Relaxed surfaces of AlAs2GaSi2 (P63mc)

Miller indices refer to the conventional cell with roughly a = 3.9 Å, c = 19.4 Å. A slab's termination, or an adsorbate's site, needn't be the most stable one. Unless it was free, the lattice is the bulk crystal's, which may come from another functional.

A (10-11) slab (16 Al, 32 As, 16 Ga and 32 Si atoms), relaxed in r2SCAN+rVV10 with the first 40 atoms held:
96
Lattice="7.8727 0 0 1.9682 19.7427 0 0 0 26.1252" pbc="T T F"
As 1.968 7.748 10.74
As 5.905 7.748 10.74
As 3.936 1.227 10.75
As 7.873 1.227 10.75
Si 3.936 15.172 10.887
Si 7.873 15.172 10.887
As 3.936 17.521 11.299
As 7.873 17.521 11.299
Ga 1.968 11.875 11.463
Ga 5.905 11.875 11.463
Si 1.968 14.253 11.88
Si 5.905 14.253 11.88
Ga 1.968 1.905 12.023
Ga 5.905 1.905 12.023
Al 3.936 8.407 12.009
Al 7.873 8.407 12.009
Si 1.968 4.284 12.44
Si 5.905 4.284 12.44
As 3.936 10.804 12.429
As 7.873 10.804 12.429
Si 3.936 4.81 13.686
Si 7.873 4.81 13.686
Al 3.936 17.984 13.688
Al 7.873 17.984 13.688
As 1.968 0.638 14.108
As 5.905 0.638 14.108
As 3.936 7.159 14.097
As 7.873 7.159 14.097
Si 1.968 14.583 14.245
Si 5.905 14.583 14.245
As 1.968 16.933 14.657
As 5.905 16.933 14.657
Ga 3.936 11.286 14.821
Ga 7.873 11.286 14.821
Si 3.936 13.665 15.238
Si 7.873 13.665 15.238
Ga 3.936 1.316 15.38
Ga 7.873 1.316 15.38
Al 1.968 7.818 15.367
Al 5.905 7.818 15.367
As 1.97 2.027 7.13
As 5.904 2.005 7.105
As 3.956 8.407 7.071
As 7.851 8.402 7.074
Si 1.971 15.691 7.364
Si 5.904 15.673 7.365
Al 3.94 19.449 7.472
Al 7.871 19.434 7.467
Si 4.736 6.334 7.658
Si 7.064 6.336 7.669
As 1.972 18.087 7.851
As 5.903 18.075 7.851
Ga 3.954 2.389 8.548
Ga 7.857 2.389 8.545
Al 1.968 8.745 8.487
Al 5.901 8.876 8.516
Si 3.931 14.993 8.53
Si 7.88 14.996 8.529
Ga 3.913 12.609 8.561
Ga 7.901 12.612 8.56
As 1.969 11.236 8.982
As 5.908 11.324 9.011
Si 3.947 4.765 9.17
Si 7.861 4.764 9.177
Si 1.972 5.404 10.348
Al 1.969 18.566 10.296
Al 5.904 18.566 10.295
Si 5.902 5.39 10.388
Si 7.866 3.729 15.743
Si 3.948 3.712 15.84
As 1.968 10.21 15.784
As 5.905 10.209 15.785
Si 1.92 4.248 17.013
Si 5.973 4.177 17.079
Al 1.965 17.152 17.114
Al 5.911 17.273 17.137
As 1.959 19.587 17.403
As 3.985 0.043 17.549
As 1.965 6.611 17.539
As 5.905 6.582 17.517
Si 3.948 14.219 17.593
Si 7.867 14.21 17.592
Si 1.973 13.027 18.04
Si 5.905 13.009 18.037
Ga 1.972 10.614 18.24
Ga 5.904 10.604 18.245
Ga 1.904 1.016 18.264
Ga 6.041 1.156 18.293
As 3.947 16.436 18.327
As 7.865 16.424 18.334
Al 3.949 7.727 18.369
Al 7.857 7.736 18.372
Si 1.031 3.129 18.855
Si 6.528 3.29 19.211
As 3.936 9.791 19.478
As 7.876 9.8 19.478

A (10-10) slab (6 Al, 12 As, 6 Ga and 12 Si atoms), relaxed in r2SCAN+rVV10:
36
Lattice="3.9363 0 0 0 19.4462 0 0 0 24.1669" pbc="T T F"
As 0 2.609 6.764
Al 0 0.384 7.514
Si 1.968 16.108 8.033
Ga 1.968 3.163 8.129
As 1.968 18.549 8.1
Si 1.968 5.523 8.672
As 0 8.972 8.855
Si 0 6.663 9.219
Si 0 15.629 9.296
Ga 0 13.284 9.653
Al 1.968 9.563 10.156
As 1.968 12.062 10.291
As 1.968 2.308 10.456
Al 1.968 19.315 10.462
Ga 0 3.261 11.521
Si 0 5.684 11.454
Si 0 16.165 11.603
As 0 18.534 11.655
As 1.968 8.811 12.512
Si 1.968 6.442 12.564
Ga 1.968 12.984 12.646
Si 1.968 15.407 12.713
Al 0 9.592 13.704
As 0 12.031 13.711
As 0 2.338 13.876
Al 0 19.287 14.011
Ga 1.968 3.561 14.514
Si 1.968 5.906 14.871
Si 1.968 16.386 14.948
As 1.968 18.695 15.312
Si 0 15.246 15.495
Ga 0 12.886 16.038
Si 0 6.385 16.134
As 0 8.826 16.067
Al 1.968 10.107 16.653
As 1.968 12.332 17.403

A (11-20) slab (12 Al, 24 As, 12 Ga and 24 Si atoms), relaxed in r2SCAN+rVV10:
72
Lattice="6.8179 0 0 0 19.4462 0 0 0 23.7809" pbc="T T F"
As 6.756 2.419 6.724
As 4.338 8.805 6.679
As 0.062 12.142 6.724
As 2.48 18.528 6.679
Si 2.124 5.866 6.869
Si 4.694 15.589 6.869
Al 0.444 0.181 7.402
Ga 1.977 3.523 7.402
Al 6.374 9.904 7.402
Ga 4.841 13.246 7.402
Si 4.189 6.648 7.552
Si 2.628 16.371 7.552
Ga 5.736 3.227 8.833
Al 3.388 9.643 8.801
Ga 1.082 12.95 8.833
Al 3.43 19.366 8.801
As 3.448 2.361 8.924
Si 1.141 6.472 8.936
As 3.369 12.084 8.924
Si 5.677 16.195 8.936
Si 5.729 5.657 8.979
As 1.086 8.847 8.958
Si 1.089 15.38 8.979
As 5.731 18.57 8.958
As 4.504 8.817 10.838
As 2.314 18.54 10.838
As 0.018 2.405 10.887
Ga 2.299 3.292 10.917
Si 2.261 5.715 10.894
Si 4.529 6.428 10.915
As 6.8 12.128 10.887
Ga 4.519 13.015 10.917
Si 4.557 15.439 10.894
Si 2.289 16.151 10.915
Al 6.786 9.688 10.967
Al 0.032 19.412 10.967
Al 3.377 9.688 12.814
Al 3.441 19.412 12.814
As 3.427 2.405 12.894
Ga 5.708 3.292 12.864
Si 5.67 5.715 12.887
Si 1.12 6.428 12.866
As 1.095 8.817 12.943
As 3.391 12.128 12.894
Ga 1.11 13.015 12.864
Si 1.148 15.439 12.887
Si 5.698 16.151 12.866
As 5.723 18.54 12.943
Si 2.32 5.657 14.802
Si 4.55 6.472 14.845
As 4.495 8.847 14.823
Si 4.498 15.38 14.802
Si 2.268 16.195 14.845
As 2.322 18.57 14.823
As 0.04 2.361 14.857
Ga 2.327 3.227 14.948
As 6.778 12.084 14.857
Ga 4.491 12.95 14.948
Al 6.797 9.643 14.98
Al 0.021 19.366 14.98
Si 0.78 6.648 16.229
Si 6.037 16.371 16.229
Al 3.853 0.181 16.379
Ga 5.386 3.523 16.379
Al 2.965 9.904 16.379
Ga 1.432 13.246 16.379
Si 5.533 5.866 16.912
Si 1.285 15.589 16.912
As 3.347 2.419 17.057
As 0.929 8.805 17.102
As 3.471 12.142 17.057
As 5.889 18.528 17.102

A (21-30) slab (16 Al, 32 As, 16 Ga and 32 Si atoms), relaxed in r2SCAN+rVV10:
96
Lattice="10.4146 0 0 0 19.4462 0 0 0 24.2478" pbc="T T F"
As 10.403 2.425 6.756
As 2.471 18.543 7.238
Si 2.124 5.827 7.315
Al 0.333 0.206 7.545
As 4.315 8.808 7.53
Ga 1.864 3.504 7.817
Si 4.606 15.609 7.807
As 6.612 2.533 7.943
As 6.808 12.142 8.062
Si 2.444 16.392 8.126
Si 4.019 6.649 8.33
Ga 4.698 13.267 8.314
Si 8.767 16.052 8.488
Ga 8.904 3.147 8.59
Al 6.166 9.903 8.614
Al 6.895 0.308 8.661
As 0.551 8.94 8.747
As 8.937 18.484 8.651
Si 9.099 5.513 9.135
Si 0.763 6.614 9.087
Si 0.562 15.538 9.186
Al 2.808 9.549 9.373
As 2.957 12.033 9.476
Al 3.009 19.362 9.507
As 3.044 2.351 9.576
Ga 0.885 13.209 9.557
Ga 5.318 3.217 9.911
Si 5.239 5.634 10.007
Si 5.282 16.183 9.993
As 5.262 18.572 10.008
Ga 7.384 13.03 10.311
Si 7.417 6.462 10.437
As 7.475 8.835 10.355
Si 7.505 15.447 10.404
Al 9.775 9.652 10.709
As 9.68 2.367 10.846
As 9.609 12.096 10.824
Al 9.663 19.35 10.862
Si 1.452 5.716 11.218
Ga 1.505 3.287 11.26
Si 1.509 16.193 11.301
As 1.524 18.57 11.299
As 3.677 8.818 11.584
Si 3.695 6.432 11.676
Ga 3.71 12.998 11.687
Si 3.734 15.435 11.658
As 5.955 2.397 12.147
Al 5.923 9.679 12.059
As 5.948 12.121 12.101
Al 5.979 19.402 12.188
Ga 8.193 3.274 12.561
Si 8.168 5.712 12.59
Si 8.207 16.155 12.571
As 8.226 18.541 12.664
Si 10.394 6.47 12.947
As 10.378 8.847 12.949
Ga 10.397 13.011 12.988
Si 0.036 15.439 13.03
As 2.293 2.373 13.424
Al 2.24 9.627 13.385
As 2.223 12.09 13.402
Al 2.127 19.375 13.539
Si 4.397 5.724 13.843
Si 4.486 16.185 13.811
Ga 4.519 3.307 13.936
As 4.428 18.558 13.893
As 6.64 8.849 14.239
Si 6.663 15.357 14.241
Si 6.62 6.46 14.255
Ga 6.585 12.94 14.337
Ga 0.603 3.486 14.691
Al 8.893 9.639 14.74
As 8.858 12.074 14.671
As 8.945 2.31 14.771
Al 9.095 19.272 14.875
Si 0.926 5.815 15.062
Si 2.803 15.236 15.113
Si 0.725 16.337 15.161
As 0.937 18.663 15.501
Al 5.736 0.18 15.634
As 2.966 8.761 15.597
Al 5.007 10.031 15.587
Ga 2.999 12.87 15.658
Si 3.136 6.329 15.76
Ga 7.204 3.544 15.934
Si 7.883 16.372 15.918
Si 9.458 6.669 16.121
As 5.095 2.419 16.186
As 5.29 12.256 16.304
Si 7.297 5.886 16.441
Ga 10.038 13.227 16.431
Al 1.155 9.929 16.702
As 7.587 18.531 16.717
Si 9.779 15.55 16.933
As 9.431 8.82 17.009
As 1.499 12.148 17.492

A (11-21) slab (12 Al, 24 As, 12 Ga and 24 Si atoms), relaxed in r2SCAN+rVV10 with the first 28 atoms held:
72
Lattice="6.8179 0 0 3.409 19.5455 0 0 0 25.4488" pbc="T T F"
Si 5.682 5.12 10.572
Si 1.136 5.849 10.646
As 7.954 8.223 10.886
Al 3.409 9.086 10.974
As 3.409 11.508 11.219
Ga 7.954 12.391 11.308
Si 7.954 14.794 11.551
Si 5.682 15.523 11.625
As 5.682 17.896 11.865
Al 3.409 18.76 11.953
As 6.818 1.636 12.198
Ga 2.273 2.519 12.287
Si 2.273 4.922 12.53
Si 4.545 5.651 12.604
As 4.545 8.024 12.845
Al 6.818 8.888 12.932
As 6.818 11.309 13.177
Ga 4.545 12.193 13.266
Si 4.545 14.595 13.51
Si 9.091 15.325 13.583
As 9.091 17.698 13.824
Al 6.818 18.561 13.911
As 3.409 1.438 14.156
Ga 5.682 2.321 14.245
Si 5.682 4.723 14.489
Si 1.136 5.453 14.562
As 7.954 7.826 14.803
Al 3.409 8.69 14.89
As 8.103 7.606 7.112
As 3.364 11.737 7.072
Al 2.914 9.395 7.518
Si 8.082 15.314 7.552
As 5.859 18.294 7.691
Ga 8.214 12.916 7.84
As 6.651 2.086 8.002
Si 6.016 16.038 8.31
Si 2.149 5.704 8.507
Al 3.813 19.331 8.465
Ga 1.879 3.205 8.559
As 4.644 8.443 8.899
Al 6.991 9.07 8.854
Si 4.353 6.166 9.023
As 6.793 11.543 9.201
Ga 4.485 12.439 9.213
Si 4.479 14.892 9.609
Si 9.06 15.741 9.664
As 9.075 18.135 9.889
Al 6.761 18.99 9.884
As 3.359 1.939 10.113
Ga 5.71 2.705 10.242
As 3.387 11.095 15.121
Ga 7.894 11.868 15.36
Si 7.894 14.317 15.424
Si 5.672 15.133 15.547
As 5.716 17.501 15.809
Al 3.408 18.27 15.949
As 6.903 1.163 16.077
Ga 2.322 2.159 16.299
Si 4.422 5.511 16.403
Si 2.231 4.603 16.469
Al 6.649 8.344 16.824
Ga 4.95 11.917 16.796
Si 2.642 15.136 16.926
As 4.293 7.78 16.97
As 6.985 10.768 17.389
Al 7.282 18.419 17.421
Si 4.7 14.245 17.503
Ga 5.448 2.148 17.705
Si 7.582 5.995 17.703
Si 5.879 4.504 17.886
As 9.316 17.225 17.99
As 3.39 1.076 18.29

A (20-21) slab (24 Al, 48 As, 24 Ga and 48 Si atoms), relaxed in r2SCAN+rVV10 with the first 68 atoms held:
144
Lattice="7.8727 0 0 1.9682 39.0414 0 0 0 25.1894" pbc="T T F"
Si 1.968 24.994 10.301
Si 5.905 24.994 10.301
Ga 3.936 12.803 10.373
Ga 7.873 12.803 10.373
Al 3.936 38.751 10.366
Al 7.873 38.751 10.366
As 1.968 2.134 10.578
As 5.905 2.134 10.578
Si 3.936 15.209 10.584
Si 7.873 15.209 10.584
Al 1.968 9.395 11.215
Al 5.905 9.395 11.215
Si 1.968 35.411 11.214
Si 5.905 35.411 11.214
As 1.968 11.82 11.427
As 5.905 11.82 11.427
As 1.968 37.787 11.422
As 5.905 37.787 11.422
Si 3.936 25.626 11.497
Si 7.873 25.626 11.497
As 3.936 28.002 11.705
As 7.873 28.002 11.705
Ga 3.936 2.919 11.788
Ga 7.873 2.919 11.788
Si 3.936 5.325 11.999
Si 7.873 5.325 11.999
Al 1.968 19.081 12.064
Al 5.905 19.081 12.064
Ga 3.936 32.175 12.071
Ga 7.873 32.175 12.071
As 1.968 21.506 12.276
As 5.905 21.506 12.276
Si 3.936 34.581 12.282
Si 7.873 34.581 12.282
Si 3.936 15.741 12.912
Si 7.873 15.741 12.912
Al 1.968 28.767 12.913
Al 5.905 28.767 12.913
As 3.936 18.117 13.12
As 7.873 18.117 13.12
As 1.968 31.192 13.125
As 5.905 31.192 13.125
Si 1.968 5.956 13.195
Si 5.905 5.956 13.195
As 1.968 8.332 13.403
As 5.905 8.332 13.403
Ga 3.936 22.291 13.486
Ga 7.873 22.291 13.486
Si 3.936 24.697 13.697
Si 7.873 24.697 13.697
Ga 1.968 12.506 13.769
Ga 5.905 12.506 13.769
Al 1.968 38.453 13.762
Al 5.905 38.453 13.762
As 3.936 1.836 13.974
As 7.873 1.836 13.974
Si 1.968 14.912 13.98
Si 5.905 14.912 13.98
Al 3.936 9.098 14.611
Al 7.873 9.098 14.611
Si 3.936 35.113 14.61
Si 7.873 35.113 14.61
As 3.936 11.522 14.823
As 7.873 11.522 14.823
As 3.936 37.489 14.818
As 7.873 37.489 14.818
Si 1.968 25.328 14.893
Si 5.905 25.328 14.893
As 3.935 2.725 6.961
As 7.874 2.725 6.961
Al 3.934 0.427 7.478
Al 7.876 0.427 7.478
Si 3.936 35.695 7.678
Si 7.873 35.715 7.661
As 3.936 38.129 7.935
As 7.873 38.142 7.935
As 1.995 28.443 8.002
As 5.877 28.443 8.002
Ga 1.968 3.217 8.346
Ga 5.905 3.214 8.345
As 3.936 21.963 8.597
As 7.873 21.987 8.616
Si 2.771 26.405 8.683
Si 5.1 26.405 8.684
Si 1.956 35.079 8.864
Si 5.917 35.079 8.864
Ga 1.938 32.703 9.1
Ga 5.935 32.703 9.1
Si 1.968 5.502 9.174
Si 5.904 5.5 9.172
Al 3.936 19.692 9.165
Al 7.873 19.71 9.171
Al 7.872 28.847 9.387
Al 3.936 29.009 9.417
Si 1.967 15.956 9.478
Si 5.905 15.956 9.477
As 1.965 18.375 9.663
As 5.907 18.375 9.663
As 7.873 31.367 9.651
As 3.936 31.475 9.671
Si 3.937 6.553 9.892
Si 7.872 6.552 9.892
As 3.936 8.892 9.861
As 7.873 8.892 9.861
Ga 1.984 22.532 9.981
Ga 5.889 22.533 9.981
Ga 1.968 2.955 14.814
Ga 5.905 2.955 14.814
As 1.953 27.724 15.149
As 5.919 27.724 15.15
Si 1.969 34.058 15.247
Si 5.904 34.058 15.247
Si 1.969 5.241 15.458
Si 5.904 5.241 15.458
Al 3.935 18.592 15.56
Al 7.872 18.708 15.569
As 3.934 21.033 15.645
Ga 1.967 31.691 15.591
Ga 5.905 31.691 15.591
As 7.873 21.227 15.749
Al 3.936 28.856 15.932
Al 7.873 28.885 15.955
Si 1.957 15.686 16.274
Si 5.914 15.687 16.274
Ga 2.058 22.391 16.319
Ga 5.813 22.386 16.316
Si 3.936 5.619 16.758
Si 7.873 5.622 16.756
Si 7.872 14.53 16.818
Si 3.936 14.552 16.814
As 1.957 17.952 16.807
As 5.914 17.953 16.807
As 3.936 8.062 16.884
As 7.873 8.065 16.886
As 3.936 30.99 16.88
As 7.873 31.019 16.899
Si 2.659 24.581 17.009
Si 5.2 24.574 16.999
Ga 3.936 12.177 17.237
Ga 7.872 12.161 17.244
Al 1.97 9.279 17.586
Al 5.903 9.279 17.586
As 1.972 11.441 18.507
As 5.901 11.441 18.508
